Relaxed crystal structures

KNaIn2Te4 (I422), relaxed in r2SCAN+rVV10:
{"group": "I422", "cell": {"a": 8.446, "c": 7.275}, "sites": [["Na", "2a", 0, 0, 0], ["K", "2b", 0, 0, 0.5], ["In", "4c", 0, 0.5, 0], ["Te", "8j", 0.1809, 0.6809, 0.25]]}

CsNaIn2Te4 (I422), relaxed in r2SCAN+rVV10:
{"group": "I422", "cell": {"a": 8.767, "c": 7.377}, "sites": [["Na", "2a", 0, 0, 0], ["Cs", "2b", 0, 0, 0.5], ["In", "4c", 0, 0.5, 0], ["Te", "8j", 0.1729, 0.6729, 0.25]]}

RbNaIn2Te4 (I422), relaxed in r2SCAN+rVV10:
{"group": "I422", "cell": {"a": 8.571, "c": 7.32}, "sites": [["Na", "2a", 0, 0, 0], ["Rb", "2b", 0, 0, 0.5], ["In", "4c", 0, 0.5, 0], ["Te", "8j", 0.1777, 0.6777, 0.25]]}

CsNaIn2Te4 (P4/nbm), relaxed in r2SCAN+rVV10:
{"group": "P4/nbm", "origin": 1, "cell": {"a": 8.728, "c": 7.382}, "sites": [["Na", "2a", 0, 0, 0], ["Cs", "2b", 0, 0, 0.5], ["In", "2c", 0, 0.5, 0], ["In", "2d", 0, 0.5, 0.5], ["Te", "8m", 0.174, 0.674, 0.2418]]}

RbNaTl2Te4 (I422), relaxed in r2SCAN+rVV10:
{"group": "I422", "cell": {"a": 8.563, "c": 7.406}, "sites": [["Na", "2a", 0, 0, 0], ["Rb", "2b", 0, 0, 0.5], ["Tl", "4c", 0, 0.5, 0], ["Te", "8j", 0.1842, 0.6842, 0.25]]}

RbNaIn2Te4 (I422), relaxed in r2SCAN:
{"group": "I422", "cell": {"a": 8.696, "c": 7.376}, "sites": [["Na", "2a", 0, 0, 0], ["Rb", "2b", 0, 0, 0.5], ["In", "4c", 0, 0.5, 0], ["Te", "8j", 0.1749, 0.6749, 0.25]]}

RbNaIn2Te4 (P4/nbm), relaxed in r2SCAN+rVV10:
{"group": "P4/nbm", "origin": 1, "cell": {"a": 8.553, "c": 7.32}, "sites": [["Na", "2a", 0, 0, 0], ["Rb", "2b", 0, 0, 0.5], ["In", "2c", 0, 0.5, 0], ["In", "2d", 0, 0.5, 0.5], ["Te", "8m", 0.1782, 0.6782, 0.2443]]}
